Relaxed structures: Au3Ta on amorphous SiO2

The learned potential PET-MAD made the oxide and the electrode by melting and quenching. DFT then relaxed the atoms toward forces of 0.1 eV/Å.

A periodic stack of oxide and electrode (Au53O68Si34Ta17), relaxed in r2SCAN:
172
Lattice="10.5 0 0 0 10.5 0 0 0 25.3371" pbc="T T T"
Si 6.806 4.992 0.275
Si 4.058 6.123 0.396
O 9.195 2.762 0.455
O 3.207 4.782 0.782
O 5.574 5.837 0.825
Si 4.253 0.432 0.894
Si 0.572 7.281 0.889
O 9.454 7.456 0.928
O 5.599 9.988 0.888
O 0.848 5.691 0.996
O 8.197 10.151 0.963
O 1.144 3.015 1.24
O 3.613 7.443 1.184
O 2.964 10.018 1.21
O 7.986 5.169 1.376
Si 1.792 4.498 1.517
Si 10.156 2.521 1.734
O 4.352 1.59 2.035
Si 8.614 6.532 1.962
Si 2.883 8.617 1.998
O 1.323 8.143 2.061
O 10.023 0.965 2.273
Si 8.528 0.273 2.414
O 7.428 7.394 2.634
O 7.579 1.555 2.651
O 9.673 3.512 2.914
O 1.899 4.54 3.132
O 9.749 6.24 3.064
O 5.861 3.408 3.369
O 3.678 8.947 3.393
Si 4.673 2.233 3.503
O 8.182 9.7 3.601
O 3.676 6.448 3.822
Si 6.971 2.308 3.943
Si 7.53 8.242 4.008
O 3.301 2.633 4.258
Si 4.362 7.86 4.397
O 5.714 1.333 4.453
Si 9.663 3.532 4.532
Si 2.096 3.69 4.503
Si 9.892 6.481 4.645
O 5.968 8.164 4.572
O 8.234 2.763 4.888
O 0.673 2.966 4.905
O 0.954 6.901 4.923
O 8.667 7.537 4.99
Si 2.53 6.427 5.058
O 9.571 4.994 5.233
O 2.479 4.874 5.57
O 3.423 7.657 5.776
Au 9.718 9.125 7.641
Au 0.148 1.644 7.662
Au 5.823 9.594 7.795
Au 8.044 0.772 7.85
Au 5.586 1.956 7.864
Au 2.824 2.256 7.917
Au 8.343 3.528 7.964
Au 1.736 9.909 8.036
Au 8.704 6.376 8.182
Au 5.992 6.87 8.34
Au 0.866 7.005 8.326
Au 3.425 4.96 8.389
Au 3.471 7.823 8.523
Au 0.544 4.19 8.814
Au 5.993 4.321 9.301
Au 3.942 0.18 9.439
Au 7.857 8.841 9.577
Au 9.459 1.696 10.173
Au 1.736 1.596 10.524
Ta 8.598 4.606 10.488
Au 0.074 9.465 10.508
Au 1.939 5.793 10.694
Au 5.927 1.765 10.807
Ta 4.552 6.326 10.856
Au 5.536 9.182 11.122
Au 3.655 3.549 11.157
Ta 2.7 8.845 11.208
Au 10.054 6.844 11.278
Au 7.287 6.941 11.493
Ta 0.328 3.773 11.86
Au 8.071 10.338 11.882
Ta 6.206 4.492 12.136
Ta 3.564 0.6 12.278
Ta 8.159 2.543 12.361
Ta 0.216 0.724 12.649
Ta 2.082 7.042 13.132
Ta 4.782 7.612 13.234
Ta 8.91 5.223 13.318
Au 5.431 2.249 13.535
Au 10.25 8.565 13.47
Au 2.137 2.641 13.584
Au 3.958 4.836 13.716
Au 7.488 8.598 13.918
Ta 2.42 9.56 14.171
Au 5.242 10.065 14.295
Ta 7.917 0.839 14.519
Ta 10.029 2.848 14.559
Au 6.529 5.951 14.583
Au 1.035 5.143 14.68
Ta 7.349 3.429 15.017
Au 10.46 0.093 15.349
Au 3.658 1.461 15.515
Au 8.999 6.894 15.489
Ta 3.41 6.838 15.644
Ta 0.978 7.884 15.978
Au 5.971 8.028 16.238
Au 3.172 4.091 16.372
Au 1.28 2.069 16.887
Au 7.904 9.999 16.888
Au 8.719 2.207 17.029
Au 2.436 10.03 17.046
Au 5.672 2.794 17.159
Au 5.252 0.006 17.335
Au 0.018 4.366 17.293
Au 7.794 4.925 17.356
Au 5.146 5.578 17.566
Au 2.016 6.208 17.982
Au 10.388 9.501 17.961
Au 9.784 6.884 18.12
Au 3.989 8.084 18.117
O 7.707 10.036 19.616
O 9.608 1.372 19.849
O 2.012 1.68 19.972
O 6.882 7.167 20.016
O 4.639 2.406 20.237
O 7.198 2.214 20.336
Si 8.15 0.913 20.454
O 1.647 5.557 20.492
Si 7.259 8.684 20.466
Si 0.494 1.751 20.611
O 6.033 4.646 20.707
Si 3.281 1.972 20.99
Si 5.95 3.035 20.971
O 0.324 3.277 21.211
Si 6.703 6.036 21.235
Si 1.554 4.277 21.581
O 8.423 8.503 21.639
O 6.221 9.383 21.562
O 0.584 0.597 21.72
O 3.363 7.186 21.713
O 2.826 3.312 21.805
O 8.151 5.578 21.836
Si 1.869 6.616 21.764
O 3.612 0.762 22.017
O 8.165 0.524 22.057
O 0.903 7.859 22.107
O 5.808 6.819 22.352
O 5.774 2.771 22.584
Si 7.561 9.575 22.551
O 1.583 5.362 22.816
Si 4.413 7.441 22.922
Si 0.516 0.391 23.297
O 8.161 2.807 23.378
Si 8.729 5.652 23.356
O 4.233 9.011 23.393
Si 3.508 10.48 23.436
Si 0.102 8.1 23.507
O 9.41 7.064 23.591
O 10.033 9.632 23.616
O 9.824 4.521 23.83
O 1.94 10.347 23.791
O 0.119 1.837 23.903
Si 6.668 2.559 23.918
O 7.233 9.203 24.08
Si 9.515 2.976 24.22
O 4.004 6.481 24.16
O 7.407 5.623 24.266
O 6.701 1.091 24.537
O 4.072 0.9 24.674
O 1.073 7.823 24.782
O 6.301 3.515 25.179
Si 6.926 10.215 25.32

A periodic stack of oxide and electrode (Au53O68Si34Ta17), relaxed in r2SCAN:
172
Lattice="10.5 0 0 0 10.5 0 0 0 27.1594" pbc="T T T"
O 6.876 7.435 0.001
O 5.29 5.294 0.298
Si 3.549 8.434 0.411
Si 5.197 3.743 0.749
O 6.723 3.219 0.847
O 9.396 3.886 0.776
Si 0.273 4.756 0.9
Si 5.89 6.632 0.992
O 7.194 9.889 1.073
O 1.616 3.885 1.167
O 4.655 7.634 1.278
O 2.822 9.489 1.374
Si 8.171 3.17 1.582
O 8.562 1.614 1.729
O 2.476 1.567 1.897
O 4.215 3.638 2.042
O 0.044 5.76 2.141
Si 8.011 0.178 2.223
Si 2.655 3.147 2.164
O 6.768 6.195 2.281
Si 2.594 0.083 2.523
O 9.262 9.748 2.609
O 7.912 3.894 3.014
O 1.262 10.169 3.308
O 7.032 0.432 3.477
Si 7.414 5.358 3.517
O 3.803 0.133 3.598
O 2.282 3.526 3.686
Si 10.323 6.274 3.654
O 0.182 7.829 3.694
Si 10.413 9.395 3.678
O 8.761 6.074 4.085
O 4.845 7.512 4.202
O 6.217 5.218 4.619
O 0.898 5.565 4.636
O 0.077 1.891 4.675
Si 2.124 4.559 4.918
Si 6.78 0.364 5.07
Si 4.944 6.113 5.089
Si 3.919 0.401 5.193
O 3.553 5.29 5.185
O 9.919 9.856 5.152
O 5.376 1.118 5.422
O 6.565 9.288 5.476
Si 5.196 8.408 5.561
Si 9.691 0.872 5.66
O 2.64 1.228 5.713
O 8.083 1.057 5.787
Si 1.252 2.053 5.858
O 4 9.444 5.926
O 1.665 3.588 6.149
O 5.272 7.016 6.452
O 0.213 1.275 6.912
Au 8.05 2.227 8.569
Au 9.405 4.619 8.839
Au 6.704 4.654 8.805
Au 8.019 7.173 8.795
Au 3.932 4.683 8.93
Au 0.153 7.124 9.14
Au 2.773 7.195 9.063
Au 8.035 9.937 9.061
Au 2.912 2.095 9.236
Au 5.381 9.867 9.273
Au 0.228 2.04 9.422
Au 5.412 7.103 9.448
Au 2.748 9.868 9.407
Au 0.13 9.788 9.637
Au 5.632 2.236 9.717
Au 1.358 4.51 10.206
Au 8.678 1.728 11.186
Au 9.645 5.802 11.348
Ta 4.072 0.745 11.543
Ta 3.68 3.573 11.475
Au 7.299 7.574 11.462
Ta 6.789 10.358 11.635
Au 6.125 5.004 11.687
Au 3.501 6.394 11.661
Ta 0.686 2.344 12.236
Au 9.456 9.484 12.247
Au 1.694 10.196 12.303
Ta 6.082 2.426 12.543
Au 1.062 7.554 12.756
Au 4.465 8.737 12.862
Au 8.562 3.851 12.979
Au 1.535 4.808 13.077
Au 8.883 6.853 13.679
Ta 2.815 2.11 13.761
Ta 8.32 1.058 13.902
Ta 7.072 8.942 13.863
Au 6.139 6.362 14.118
Au 5.125 0.543 14.227
Au 4.571 4.11 14.171
Ta 3.351 6.66 14.384
Au 0.508 0.706 14.626
Ta 0.02 3.331 14.902
Ta 0.47 6.227 15.301
Au 1.855 8.768 15.345
Au 9.507 9.078 15.345
Au 6.661 2.642 15.381
Au 8.246 4.91 15.633
Ta 2.448 4.408 15.918
Ta 4.789 8.76 15.939
Au 3.138 0.611 16.117
Au 7.152 10.427 16.218
Ta 7.313 7.548 16.283
Ta 5.03 5.631 16.591
Au 9.107 1.765 16.785
Au 4.458 2.872 17.172
Ta 2.679 6.91 17.227
Au 1.29 2.241 17.279
Au 10.293 4.597 17.621
Au 10.206 7.396 17.566
Au 0.136 10.202 17.927
Au 7.433 3.647 17.961
Ta 5.37 7.773 18.331
Au 2.781 9.418 18.309
Au 5.366 10.475 18.338
Au 7.993 9.057 18.54
Au 2.463 4.554 18.674
Au 7.789 6.277 18.695
Au 5.272 5.032 19.228
Au 5.755 2.299 19.597
Au 3.231 7.055 19.891
O 0.097 7.669 20.086
O 0.969 2.334 20.697
O 0.447 5.075 20.954
O 1.736 10.084 21.091
Si 0.669 8.818 21.165
Si 10.436 6.563 21.324
Si 0.308 3.57 21.561
Si 1.573 1.126 21.652
O 9.255 3.24 21.75
O 9.779 9.495 21.681
O 8.938 6.431 21.942
O 2.907 1.845 22.273
O 0.915 7.55 22.256
O 6.688 3.116 22.378
O 3.781 7.134 22.451
O 8.316 0.877 22.593
O 6.574 7.56 22.603
Si 8.175 2.466 22.651
Si 9.659 0.038 22.897
O 0.482 0.975 22.859
O 3.543 4.524 22.903
O 1.113 3.626 22.983
Si 7.873 6.716 23.129
Si 2.657 3.18 23.207
Si 5.113 7.681 23.29
Si 3.496 5.974 23.638
O 7.244 5.379 23.754
O 4.89 9.18 23.818
Si 6.824 3.85 23.868
O 8.183 2.988 24.223
O 8.618 7.474 24.332
O 9.649 9.867 24.342
O 4.835 6.521 24.447
O 3.025 2.744 24.713
O 2.245 6.009 24.653
O 5.547 3.573 24.776
O 4.964 0.978 25.026
Si 9.593 8.473 25.136
Si 5.17 9.901 25.24
Si 4.492 2.475 25.333
O 0.554 7.852 25.321
O 6.697 9.614 25.676
Si 1.477 6.684 25.926
O 4.193 9.299 26.366
O 8.997 8.795 26.602
O 0.559 5.588 26.694
O 4.406 2.766 26.899
O 2.523 7.346 26.96
Si 7.431 8.937 26.951

A periodic stack of oxide and electrode (Au53O68Si34Ta17), relaxed in r2SCAN:
172
Lattice="10.5 0 0 0 10.5 0 0 0 27.9542" pbc="T T T"
O 5.572 1.117 0.072
O 8.553 8.041 0.841
Si 9.931 7.193 0.868
Si 7.069 8.594 1.082
O 3.463 10.456 1.083
Si 6.156 1.008 1.57
O 0.439 8.224 1.555
O 10.139 5.798 1.7
O 6.953 10.111 1.731
O 6.472 7.444 2.026
O 6.785 2.461 2.069
O 2.285 5.657 2.285
O 1.287 10.477 2.267
O 4.499 4.059 2.354
Si 2.867 0.318 2.566
O 4.869 1.294 2.637
Si 0.358 9.286 2.741
Si 0.754 5.269 2.772
Si 5.413 2.851 2.932
O 0.695 3.665 3
Si 3.646 5.26 3.089
O 9.389 9.858 3.215
O 2.483 1.764 3.275
O 4.659 6.464 3.451
Si 6.174 7.028 3.526
O 3.458 9.718 3.636
Si 1.135 2.413 3.942
O 0.966 8.578 4.055
O 10.26 1.588 4.212
O 0.389 5.934 4.203
O 7.184 5.95 4.246
O 6.389 8.373 4.417
Si 9.303 0.32 4.545
O 5.632 3.137 4.484
O 3.1 4.774 4.508
O 7.754 0.73 4.919
Si 3.745 9.698 5.236
O 4.876 0.391 5.37
O 1.683 2.807 5.434
Si 0.846 8.995 5.606
Si 7.539 5.786 5.847
Si 0.242 6.022 5.801
O 10.049 9.986 5.76
Si 6.42 0.605 5.899
Si 2.575 4.089 5.853
O 4.468 8.429 6.012
Si 6.106 8.372 6.027
O 2.264 9.745 5.958
Si 5.575 3.382 6.085
O 9.151 5.665 6.113
O 0.541 7.553 6.329
O 6.671 4.531 6.401
O 1.439 5.114 6.485
O 4.025 3.684 6.564
O 6.877 7.08 6.621
O 6.23 2.01 6.712
O 6.703 9.72 6.718
Au 0.769 10.189 8.738
Au 1.007 2.461 8.803
Au 0.458 7.482 8.928
Au 8.793 2.176 8.957
Au 5.97 1.652 9.329
Au 4.25 4.883 9.434
Au 7.063 4.351 9.494
Au 8.294 6.773 9.457
Au 1.469 4.997 9.794
Au 3.19 7.427 9.79
Au 3.403 10.21 9.783
Au 6.171 9.318 10.089
Au 3.329 2.45 10.318
Au 5.785 6.658 10.915
Au 0.17 1.206 11.082
Au 9.524 3.931 11.105
Ta 1.081 8.938 11.237
Au 8.82 8.99 11.154
Au 7.912 1.188 11.347
Ta 10.241 6.58 11.396
Au 5.558 3.495 11.664
Ta 5.216 0.76 11.819
Ta 4.067 8.74 12.104
Ta 2.423 0.685 12.476
Au 7.884 5.849 12.512
Au 2.265 6.547 12.538
Au 1.79 3.415 12.591
Au 6.66 8.511 13.015
Au 4.72 5.515 13.351
Ta 9.906 10.4 13.429
Au 9.613 2.596 13.613
Au 0.036 5.205 13.767
Au 7.19 0.724 13.884
Ta 4.087 2.773 13.935
Au 6.907 3.608 13.989
Au 9.455 7.761 13.969
Ta 1.843 8.895 13.998
Ta 4.439 0.08 14.405
Au 4.308 7.855 14.718
Ta 1.4 1.203 14.936
Au 7.18 6.323 15.111
Au 2.572 4.82 15.264
Ta 7.441 9.165 15.664
Ta 8.968 1.21 16.015
Ta 5.194 4.454 16.108
Ta 10.26 9.328 16.084
Au 6.061 1.796 16.191
Au 10.047 5.916 16.335
Au 1.895 7.295 16.303
Au 0.424 3.336 16.388
Au 8.06 3.873 16.424
Au 2.821 9.907 16.495
Ta 3.265 2.405 16.633
Au 5.531 7.301 17.028
Au 5.797 9.951 17.702
Ta 0.764 0.891 17.769
Au 8.378 7.532 17.753
Au 3.847 5.502 18.451
Ta 8.448 10.073 18.533
Au 5.093 3.044 18.625
Au 6.594 5.429 18.637
Au 0.689 8.744 18.616
Au 9.021 2.178 18.678
Au 3.515 8.297 18.655
Au 1.226 5.853 18.779
Au 3.47 0.685 18.937
Au 9.219 4.966 18.905
Au 2.015 3.131 18.988
Au 6.284 0.968 19.915
Au 7.373 3.434 20.371
O 8.396 9.51 20.38
Si 0.821 8.655 20.916
O 7.47 7.197 21.233
O 0.706 10.237 21.384
O 2.239 8.17 21.567
Si 8.514 8.417 21.569
O 10.052 7.905 21.67
O 4.911 7.699 21.928
O 5.796 5.179 21.969
O 3.246 5.748 21.952
Si 6.23 6.752 22.163
Si 3.354 7.334 22.314
O 1.541 1.941 22.437
O 3.848 3.283 22.551
Si 4.364 4.804 22.666
Si 1.008 0.448 22.769
O 8.073 8.999 23.034
Si 2.479 2.891 23.34
O 6.711 6.903 23.707
O 1.672 4.235 23.776
O 2.03 10.124 23.789
O 10.286 0.341 23.891
O 3.166 7.462 23.928
O 4.508 5.243 24.237
Si 7.485 8.189 24.315
O 2.864 2.135 24.712
Si 0.848 10.111 24.943
Si 3.751 6.441 25.048
O 0.124 5.867 25.054
O 6.409 9.08 25.14
Si 1.346 4.811 25.264
O 8.64 7.638 25.305
O 0.521 8.623 25.466
Si 10.149 7.27 25.74
O 2.565 5.705 25.871
O 1.132 0.685 26.136
Si 2.036 2.051 26.103
O 4.657 7.299 26.069
O 1.195 3.462 26.215
Si 5.364 8.734 26.334
O 4.254 9.913 26.543
O 3.155 1.831 27.247
O 10.284 6.903 27.298
Si 4.073 0.569 27.675
O 6.226 8.609 27.684
